Relaxed point defects in ScIn4Rh5 (C2/m)

Each is one defect in a periodic cell, named by the atoms that it adds and removes. Nearby atoms may have rearranged, and its site needn't be the most stable one. Unless it was free, the lattice is the bulk crystal's, which may come from another functional.

One In vacancy (In23Rh30Sc6), relaxed in r2SCAN:
59
Lattice="5.2777 -6.8048 5.3212 5.2777 6.8048 5.3212 -13.5831 0 0.011" pbc="T T T"
Sc 0 0 0.023
Rh -8.313 0 0.554
In -2.997 0 1.082
Rh -11.3 0 1.573
In 0.762 -2.196 2.143
In -6.056 0 2.086
In 0.762 2.196 2.143
Rh -7.548 -2.258 2.667
Rh -0.773 0 2.667
Rh -7.548 2.258 2.667
In -2.248 -2.27 3.242
In -2.248 2.27 3.242
In -9.146 0 3.287
Rh -3.774 -4.529 3.719
Rh 3.026 -2.302 3.712
Rh -3.783 0 3.737
Rh 3.026 2.302 3.712
Rh -3.774 4.529 3.719
In 1.488 -4.527 4.253
In -5.304 -2.268 4.258
In -5.304 2.268 4.258
In 1.488 4.527 4.253
Rh -6.778 -4.533 4.798
Rh 0.013 -2.26 4.783
Rh -6.781 0 4.774
Rh 0.013 2.26 4.783
Rh -6.778 4.533 4.798
Sc -1.497 -4.508 5.32
Sc 5.267 -2.274 5.327
Sc -1.426 0 5.3
Sc 5.267 2.274 5.327
Sc -1.497 4.508 5.32
Rh 3.743 -4.521 5.88
Rh -3.051 -2.263 5.872
Rh 3.772 0 5.894
Rh -3.051 2.263 5.872
Rh 3.743 4.521 5.88
In 2.251 -2.191 6.325
In 2.251 2.191 6.325
In -4.513 -4.54 6.396
In -4.523 0 6.399
In -4.513 4.54 6.396
Rh 0.768 -4.528 6.929
Rh -6.045 -2.277 6.927
Rh -6.045 2.277 6.927
Rh 0.768 4.528 6.929
Rh 0.74 0 6.95
In -0.777 -2.265 7.41
In 6.015 0 7.4
In -0.777 2.265 7.41
Rh 4.515 -2.279 7.972
Rh -2.284 0 7.992
Rh 4.515 2.279 7.972
In -3.769 -2.27 8.577
In 3.029 0 8.57
In -3.769 2.27 8.577
Rh 8.279 0 9.048
In -0.021 0 9.578
Rh 5.308 0 10.104
